Relaxed structures from a DFT study of a Ga vacancy near the interface of Al2O3 on GaN(0001)

They can include metastable forms and reference structures, such as a clean host or a free molecule. Learned potentials proposed many of the starting structures, and made any amorphous part.

A periodic cell (Al52Ga74H4N75O79, charge -2, net moment 1 μB), relaxed in HSE06:
284
Lattice="11.4785 0 0 -0.4415 11.47 0 -0.3313 -0.3754 23.6772" pbc="T T T"
N 7.862 5.498 0.029
N 0.791 10.091 0.021
N 8.742 2.457 0.106
N 2.527 4.003 0.078
N 10.955 4.784 0.107
N 6.962 8.556 0.138
N 6.54 0.176 0.224
N 0.337 1.691 0.181
N 4.751 6.266 0.157
N 1.684 7.066 0.241
N 3.909 9.369 0.172
N 10.047 7.834 0.27
N 9.153 10.889 0.265
Ga 5.159 1.484 0.679
Ga 2.156 2.192 0.71
Ga 7.359 3.74 0.677
Ga 2.543 10.627 0.743
Ga 10.477 3.01 0.77
Ga 4.311 4.475 0.754
Ga 1.221 5.245 0.792
Ga 9.582 6.008 0.799
Ga 6.559 6.755 0.772
Ga 3.484 7.579 0.807
Ga 0.337 8.365 0.835
Ga 5.671 9.831 0.825
Ga 10.964 11.339 0.796
Ga 8.303 0.73 0.85
Ga 8.689 9.082 0.881
N 5.186 1.454 2.657
N 2.113 2.208 2.668
N 10.502 2.977 2.712
N 7.394 3.738 2.665
N 4.306 4.502 2.709
N 1.225 5.267 2.723
N 9.615 6.016 2.727
N 6.534 6.798 2.722
N 3.444 7.575 2.734
N 2.547 10.631 2.684
N 10.95 11.383 2.717
N 8.287 0.703 2.768
N 0.352 8.343 2.753
N 8.724 9.104 2.783
N 5.654 9.866 2.752
Ga 3.429 0.936 3.349
Ga 5.64 3.226 3.336
Ga 1.658 7.069 3.347
Ga 6.51 0.195 3.367
Ga 0.351 1.694 3.367
Ga 8.727 2.493 3.369
Ga 2.544 3.985 3.359
Ga 10.936 4.759 3.378
Ga 7.851 5.513 3.364
Ga 4.766 6.289 3.357
Ga 10.064 7.813 3.448
Ga 6.971 8.583 3.413
Ga 3.869 9.374 3.361
Ga 9.186 10.888 3.393
Ga 0.795 10.117 3.457
N 6.523 0.204 5.314
N 3.457 0.975 5.295
N 0.335 1.731 5.313
N 8.733 2.479 5.322
N 5.64 3.243 5.291
N 2.542 3.987 5.314
N 10.928 4.752 5.325
N 7.828 5.499 5.304
N 4.772 6.304 5.306
N 1.851 6.875 5.251
N 9.949 7.768 5.301
N 6.948 8.614 5.345
N 3.879 9.386 5.306
N 0.833 10.241 5.307
N 9.182 10.898 5.33
Ga 5.193 1.468 5.948
Ga 7.402 3.746 5.949
Ga 4.312 4.518 5.924
Ga 9.613 6.065 5.938
Ga 6.556 6.815 5.938
Ga 8.797 9.08 5.941
Ga 2.52 10.644 5.945
Ga 8.302 0.683 5.956
Ga 2.101 2.193 5.961
Ga 10.501 2.975 5.974
Ga 1.189 5.228 5.992
Ga 3.477 7.621 5.954
Ga 5.638 9.892 5.954
Ga -0.502 11.361 5.955
N -0.085 -0.053 7.923
N 8.296 0.688 7.914
N 5.185 1.475 7.899
N 2.101 2.216 7.932
N 10.517 2.978 7.941
N 7.412 3.752 7.9
N 4.313 4.532 7.873
N 1.217 5.256 7.945
N 9.6 6.015 7.898
N 6.551 6.829 7.89
N 3.453 7.597 7.889
N 8.752 9.121 7.902
N 5.63 9.902 7.907
N 2.565 10.665 7.903
Ga 6.517 0.22 8.549
Ga 8.739 2.471 8.532
Ga 5.638 3.256 8.503
Ga 2.572 3.988 8.547
Ga 4.785 6.319 8.489
Ga 1.715 7.041 8.525
Ga 10.029 7.796 8.506
N 0.357 8.324 8.46
Ga 6.983 8.639 8.501
Ga 3.86 9.391 8.541
Ga 0.808 10.153 8.527
Ga 3.431 0.954 8.58
Ga 0.348 1.693 8.617
Ga 10.901 4.774 8.58
Ga 7.85 5.54 8.552
Ga 9.206 10.891 8.561
N 5.637 3.282 10.43
N 4.8 6.342 10.415
N 6.987 8.689 10.441
N 6.493 0.267 10.503
N 3.413 0.966 10.543
N 8.742 2.481 10.473
N 2.601 3.998 10.515
N 7.821 5.544 10.519
N 9.986 7.751 10.522
N 3.85 9.398 10.491
N 0.836 10.165 10.539
N 9.226 10.906 10.522
N 0.347 1.681 10.627
N 10.882 4.774 10.559
N 1.764 7 10.562
Ga 0.348 8.304 10.611
Ga 1.226 5.243 11.036
Ga 5.635 9.936 11.048
Ga 10.475 2.963 11.134
Ga 7.395 3.742 11.052
Ga 4.38 4.582 11.069
Ga 6.532 6.891 11.064
Ga 3.499 7.604 11.101
Ga 8.774 9.127 11.095
Ga 8.292 0.692 11.152
Ga 5.159 1.548 11.162
Ga 2.125 2.242 11.213
Ga 2.546 10.655 11.216
Ga -0.057 -0.16 11.289
Ga 9.54 6.046 11.285
H 8.328 0.678 12.694
O 6.624 7.394 12.836
O 4.831 1.951 12.936
O 7.315 3.393 12.883
O 4.748 4.779 12.928
O 1.076 5.046 12.864
O 3.912 7.504 12.898
O 9.08 8.994 12.931
O 5.366 9.976 12.876
O 1.833 2.489 13.07
O 10.379 3.017 13.08
O 9.021 6.116 13.145
O -0.224 10.771 13.096
O 2.589 10.889 13.114
O 0.188 7.871 13.398
Al 5.601 3.319 13.742
Al 8.186 7.684 13.675
Al 0.48 3.614 13.805
Al 5.329 8.355 13.803
Al 8.717 2.897 13.879
Al 4.015 6.071 13.932
Al 4.198 10.845 13.921
Al 0.808 6.394 13.978
Al 10.636 9.238 13.985
Al 1.147 11.22 14.313
Al 2.804 2.459 14.571
O 8.637 1.323 14.749
O -0.328 5.211 14.843
O 2.424 6.181 14.786
Al 9.297 5.717 14.923
O 6.966 8.609 14.868
O 5.493 0.453 15.01
O 4.11 3.613 15.023
O 4.261 9.391 14.969
O 0.378 0.866 15.127
O 5.094 6.847 15.06
O 9.512 7.568 15.146
O 6.626 2.959 15.236
O 8.949 3.994 15.2
O 9.476 10.225 15.213
O 2.987 0.824 15.273
O 0.77 9.776 15.3
Al 10.132 0.489 15.352
O 1.323 3.196 15.398
Al 6.997 1.152 15.573
O 7.491 5.897 15.725
Al 7.991 9.613 15.931
Al 6.498 7.311 16.131
Al 7.445 4.185 16.32
Al 4.465 0.835 16.496
Al 2.395 6.459 16.53
O 7.258 11.072 16.525
Al 0.599 1.952 16.632
Al -0.191 5.002 16.626
Al 4.044 9.128 16.651
Al 4.349 3.953 16.752
O 10.313 1.369 16.861
O 2.546 8.196 16.855
Al 0.981 9.163 16.901
O 9.717 5.792 16.994
O 0.749 6.377 16.97
Al 9.59 7.578 17.024
O 7.952 8.282 17.119
O 6.133 1.397 17.195
O 3.818 2.365 17.318
O 5.918 4.478 17.415
O 3.25 5.213 17.44
O 5.302 8.032 17.351
O 10.781 8.85 17.432
O 3.947 10.731 17.444
O -0.091 3.496 17.524
O 8.497 3.78 17.794
Al 7.151 0.333 18.049
Al 9.577 2.433 18.025
O 1.471 1.378 18.117
O 1.555 9.862 18.497
O 8.485 1.161 18.749
Al 9.059 5.325 18.705
Al 3.323 2.327 19.01
O 9.693 7.206 19.015
Al 5.057 7.668 19.068
Al 10.264 9.271 19.113
Al 1.514 -0.019 19.216
Al 5.891 4.631 19.234
O 5.896 10.768 19.223
O 2.123 3.666 19.342
O 8.675 10.1 19.346
Al 4.072 10.642 19.34
O -0.642 10.991 19.317
Al 0.299 3.436 19.394
Al 2.924 5.309 19.378
O 4.645 6.004 19.443
O 3.734 8.803 19.421
O 10.55 2.166 19.524
O 10.704 4.933 19.467
O 1.68 6.634 19.483
O 3.386 0.601 19.591
Al 9.845 0.473 19.673
O 4.806 3.269 19.701
O 7.539 5.193 19.717
Al 1.933 8.439 19.654
Al -0.195 6.647 19.804
O 6.485 8.082 19.935
Al 7.104 9.669 19.851
O 0.112 8.483 20.075
O 1.572 -0.275 21.135
O 0.537 3.608 21.311
O 3.048 5.116 21.302
O 3.968 10.62 21.307
O 9.3 0.615 21.402
O 6.73 2.094 21.35
O 3.393 2.276 21.539
O 5.808 4.773 21.526
O 10.781 6.309 21.547
O 2.033 8.661 21.465
Al 5.24 2.941 21.583
O 8.962 3.849 21.581
O 7.233 9.749 21.618
Al 3.158 0.45 21.681
Al 7.606 5.127 21.666
O 8.018 6.919 21.718
O 4.821 7.641 21.734
O 10.02 9.258 21.72
Al 0.469 9.595 21.765
Al 8.344 2.128 21.902
Al 2.232 3.634 21.876
Al 10.607 4.513 21.907
Al 6.627 8.063 21.889
Al 4.476 5.893 21.976
Al 3.659 9.006 22.003
Al 9.629 7.52 22.13
Al 8.754 10.466 22.133
H -0.012 1.299 22.84
H 6.243 -0.227 22.883
H 1.344 6.72 22.902
N 3.093 0.513 23.644
N 5.256 2.869 23.646

A periodic cell (Al52Ga74H4N75O79, charge -3), relaxed in HSE06:
284
Lattice="11.4785 0 0 -0.4415 11.47 0 -0.3313 -0.3754 23.6772" pbc="T T T"
N 7.865 5.499 0.027
N 0.791 10.09 0.02
N 8.745 2.457 0.107
N 2.529 4.003 0.079
N 10.96 4.784 0.111
N 6.963 8.556 0.136
N 6.54 0.176 0.225
N 0.339 1.69 0.182
N 4.751 6.266 0.158
N 1.686 7.065 0.236
N 3.909 9.368 0.173
N 10.05 7.834 0.269
N 9.153 10.889 0.263
Ga 5.159 1.483 0.687
Ga 2.156 2.193 0.72
Ga 7.362 3.742 0.685
Ga 10.481 3.011 0.78
Ga 4.311 4.477 0.765
Ga 1.226 5.251 0.812
Ga 9.586 6.01 0.808
Ga 6.559 6.755 0.78
Ga 3.479 7.576 0.826
Ga 5.67 9.83 0.832
Ga 2.543 10.625 0.751
Ga 10.966 11.338 0.802
Ga 8.304 0.73 0.856
Ga 0.345 8.358 0.853
Ga 8.691 9.081 0.886
N 5.186 1.455 2.658
N 2.115 2.206 2.67
N 10.502 2.977 2.714
N 7.395 3.74 2.666
N 4.309 4.502 2.711
N 1.228 5.265 2.725
N 9.618 6.018 2.728
N 6.538 6.798 2.723
N 3.448 7.576 2.736
N 2.547 10.629 2.685
N 10.948 11.384 2.717
N 8.286 0.706 2.77
N 0.358 8.339 2.756
N 8.724 9.108 2.782
N 5.655 9.867 2.753
Ga 5.639 3.229 3.343
Ga 6.509 0.194 3.373
Ga 3.427 0.931 3.357
Ga 0.353 1.694 3.372
Ga 8.73 2.496 3.375
Ga 2.542 3.991 3.377
Ga 10.947 4.764 3.386
Ga 7.857 5.518 3.372
Ga 4.762 6.294 3.375
Ga 6.973 8.582 3.418
Ga 3.867 9.364 3.371
Ga 9.186 10.889 3.395
Ga 1.665 7.064 3.462
Ga 10.078 7.819 3.458
Ga 0.791 10.104 3.465
N 6.522 0.201 5.318
N 3.462 0.96 5.3
N 0.331 1.741 5.314
N 8.737 2.482 5.326
N 5.647 3.238 5.295
N 2.554 3.951 5.32
N 10.943 4.758 5.327
N 7.845 5.496 5.309
N 4.809 6.297 5.314
N 1.794 6.934 5.304
N 9.908 7.78 5.299
N 6.939 8.62 5.348
N 3.875 9.373 5.309
N 0.822 10.281 5.303
N 9.175 10.907 5.331
Ga 5.191 1.467 5.946
Ga 7.404 3.75 5.947
Ga 4.308 4.524 5.913
Ga 1.235 5.297 5.948
Ga 9.634 6.071 5.931
Ga 6.564 6.812 5.936
Ga 3.412 7.574 5.917
Ga 8.779 9.09 5.938
Ga 2.517 10.624 5.937
Ga -0.069 -0.091 5.951
Ga 8.297 0.69 5.955
Ga 2.106 2.187 5.957
Ga 10.511 2.995 5.97
Ga 5.62 9.883 5.952
N -0.09 -0.046 7.924
N 8.294 0.692 7.917
N 5.186 1.476 7.901
N 2.102 2.211 7.936
N 10.516 2.981 7.943
N 7.413 3.754 7.903
N 4.316 4.531 7.872
N 1.222 5.251 7.94
N 9.605 6.017 7.897
N 6.559 6.831 7.895
N 3.462 7.595 7.885
N 8.747 9.129 7.905
N 5.629 9.905 7.911
N 2.566 10.663 7.902
Ga 6.515 0.22 8.545
Ga 8.74 2.475 8.528
Ga 5.637 3.258 8.498
Ga 2.57 3.993 8.533
Ga 7.855 5.542 8.546
Ga 4.784 6.323 8.476
Ga 1.714 7.043 8.472
Ga 10.025 7.8 8.491
N 0.352 8.332 8.472
Ga 6.98 8.64 8.498
Ga 3.857 9.381 8.529
Ga 0.807 10.161 8.511
Ga 3.431 0.951 8.574
Ga 0.348 1.698 8.612
Ga 10.915 4.78 8.564
Ga 9.204 10.896 8.558
N 5.637 3.282 10.431
N 4.803 6.342 10.413
N 6.986 8.691 10.442
N 6.494 0.268 10.504
N 3.414 0.967 10.544
N 8.741 2.482 10.473
N 2.602 3.998 10.513
N 7.823 5.544 10.519
N 9.986 7.754 10.519
N 3.85 9.399 10.489
N 0.837 10.172 10.533
N 9.225 10.908 10.523
N 0.346 1.684 10.628
N 10.883 4.776 10.555
N 1.763 7.003 10.552
Ga 0.353 8.306 10.568
Ga 7.394 3.744 11.047
Ga 1.228 5.25 11.023
Ga 5.633 9.936 11.041
Ga 8.292 0.694 11.148
Ga 10.476 2.968 11.125
Ga 4.378 4.584 11.06
Ga 6.532 6.891 11.057
Ga 3.494 7.602 11.087
Ga 8.775 9.128 11.088
Ga 5.159 1.55 11.158
Ga 2.126 2.245 11.205
Ga 2.546 10.655 11.208
Ga -0.056 -0.158 11.281
Ga 9.543 6.048 11.274
H 8.33 0.685 12.692
O 6.624 7.39 12.835
O 4.838 1.946 12.938
O 7.313 3.397 12.884
O 4.743 4.775 12.929
O 1.072 5.048 12.86
O 3.91 7.504 12.893
O 9.079 8.995 12.931
O 5.368 9.975 12.875
O 1.834 2.491 13.069
O 10.377 3.017 13.079
O 9.021 6.116 13.144
O -0.224 10.771 13.094
O 2.589 10.894 13.115
O 0.186 7.874 13.443
Al 5.6 3.319 13.739
Al 8.186 7.681 13.67
Al 0.479 3.613 13.797
Al 5.327 8.352 13.795
Al 8.717 2.895 13.873
Al 4.012 6.072 13.925
Al 4.198 10.842 13.916
Al 0.807 6.389 13.98
Al 10.632 9.245 13.977
Al 1.147 11.228 14.309
Al 2.801 2.464 14.57
O 8.63 1.323 14.749
O -0.332 5.208 14.843
O 2.424 6.175 14.786
Al 9.293 5.715 14.92
O 6.962 8.607 14.867
O 5.486 0.448 15.014
O 4.11 3.609 15.03
O 4.258 9.388 14.966
O 0.369 0.876 15.111
O 5.091 6.846 15.056
O 6.62 2.956 15.239
O 8.944 3.991 15.198
O 9.494 7.563 15.151
O 9.475 10.224 15.212
Al 10.127 0.489 15.345
O 2.98 0.834 15.28
O 0.779 9.8 15.314
O 1.32 3.2 15.397
Al 6.991 1.15 15.572
O 7.483 5.891 15.73
Al 7.99 9.607 15.929
Al 6.494 7.309 16.127
Al 7.443 4.18 16.322
Al 4.457 0.835 16.499
Al 2.393 6.453 16.53
O 7.255 11.068 16.521
Al 0.596 1.945 16.625
Al -0.195 4.993 16.624
Al 4.039 9.124 16.647
Al 4.35 3.948 16.757
O 10.308 1.359 16.858
O 2.54 8.192 16.852
Al 0.981 9.17 16.903
O 9.715 5.788 16.992
O 0.751 6.36 16.978
Al 9.585 7.574 17.025
O 7.948 8.282 17.121
O 6.131 1.392 17.196
O 3.82 2.363 17.333
O 5.298 8.029 17.348
O 5.92 4.471 17.422
O 3.254 5.212 17.44
O 10.781 8.845 17.431
O 3.944 10.727 17.442
O -0.1 3.485 17.52
O 8.499 3.774 17.794
Al 7.153 0.329 18.047
Al 9.583 2.43 18.022
O 1.456 1.361 18.103
O 1.555 9.86 18.5
O 8.486 1.158 18.746
Al 9.062 5.321 18.704
Al 3.347 2.332 19.033
O 9.692 7.204 19.011
Al 5.057 7.666 19.066
Al 10.263 9.264 19.115
Al 1.512 -0.019 19.214
Al 5.897 4.633 19.242
O 5.895 10.764 19.22
O 2.127 3.661 19.334
O 8.672 10.097 19.336
Al 4.069 10.638 19.339
O -0.644 10.984 19.321
Al 0.302 3.433 19.393
Al 2.926 5.307 19.379
O 4.647 6.002 19.438
O 3.733 8.8 19.414
O 10.552 2.161 19.523
O 10.711 4.932 19.452
O 1.683 6.631 19.485
O 3.386 0.599 19.584
Al 9.844 0.468 19.672
O 4.819 3.268 19.71
O 7.546 5.192 19.717
Al 1.932 8.436 19.655
Al -0.194 6.643 19.801
Al 7.104 9.665 19.849
O 6.485 8.079 19.931
O 0.113 8.476 20.071
O 1.572 -0.274 21.133
O 6.736 2.096 21.35
O 0.541 3.611 21.306
O 3.054 5.111 21.298
O 3.965 10.617 21.302
O 9.298 0.611 21.399
O 3.391 2.275 21.527
O 5.812 4.778 21.523
O 10.777 6.304 21.541
O 2.034 8.662 21.462
Al 5.248 2.943 21.598
O 8.968 3.848 21.579
O 7.235 9.748 21.613
Al 3.156 0.447 21.689
Al 7.611 5.128 21.676
O 8.02 6.921 21.714
O 4.82 7.64 21.728
O 10.02 9.257 21.712
Al 0.471 9.596 21.773
Al 8.349 2.128 21.908
Al 2.233 3.634 21.886
Al 10.612 4.511 21.921
Al 6.627 8.062 21.893
Al 4.477 5.893 21.985
Al 3.659 9.004 22.011
Al 9.632 7.519 22.133
Al 8.755 10.464 22.136
H -0.009 1.3 22.841
H 6.244 -0.227 22.884
H 1.347 6.718 22.897
N 3.094 0.513 23.643
N 5.257 2.87 23.644
